Crystal record: Fr3CsCuBr3 (Amm2)

This crystal was built from Fr4AuBr3 (Cmmm; itself a constructed crystal) by replacing Au by Cu, then replacing 25% of the Fr by Cs in an ordered pattern.

We optimised the atoms and lattice with plane-wave r2SCAN in our DFT code, keeping the symmetry. For comparison we relaxed it with PBEsol (VASP) and vdW-DF2 (VASP).

Computing times, on virtual CPUs of a shared AMD EPYC server
Method | k-points | One run
r2SCAN (our DFT code) | 3×3×5 | 86 s on 1 CPU
PBEsol (VASP) | 3×3×5 | not given
vdW-DF2 (VASP) | 3×3×5 | not given
HSE06 (our DFT code) | 2×2×3 | 49 s on 2 CPUs
One run is the wall time to compute the 8-atom cell from scratch, at fixed geometry with those k-points, plus any analysis of its bands, orbitals and charges, which differs between methods.

The formation energy's elemental references include the Br2 molecule. vdW-DF2 is the second nonlocal van der Waals functional, made for molecules. vdW-DF2 typically makes a semiconductor's gap 1.0 eV too narrow.

{"space_group": "Amm2 (No. 38)", "abc_angstrom": [5.255, 14.838, 10.563], "angles": [90, 90, 90], "sites": [["Br", "2b", 0.5, 0, 0.0036], ["Br", "4d", 0, 0.2477, 0.2499], ["Cu", "2b", 0.5, 0, 0.4997], ["Cs", "2a", 0, 0, 0.2453], ["Fr", "2a", 0, 0, 0.7516], ["Fr", "4e", 0.5, 0.2488, 0.5]]}

At 0 K, r2SCAN finds a vibration that is very soft or unstable.

Property | Method and value
Band gap (eV) | r2SCAN gives 2.49, PBEsol gives 2.20, vdW-DF2 gives 2.11
Formation energy (eV/atom) | r2SCAN gives −1.385, PBEsol gives −1.199, vdW-DF2 gives −1.499
Volume per atom (Å³) | r2SCAN gives 51.48, PBEsol gives 48.39, vdW-DF2 gives 53.71
Bulk modulus (GPa) | PBEsol gives 11
Harmonic-mean electron mass (m_e) | r2SCAN gives 0.591, PBEsol gives 0.555, vdW-DF2 gives 0.570
Harmonic-mean hole mass (m_e) | PBEsol gives 1.56
Long-wavelength refractive index | r2SCAN gives 1.71, PBEsol gives 1.79
Shear modulus (GPa) | PBEsol gives 5
Debye temperature from elasticity (K) | PBEsol gives 93

In r2SCAN the gap is indirect; the valence edge is mainly Cu s; the conduction edge is mainly Fr s and Cs s.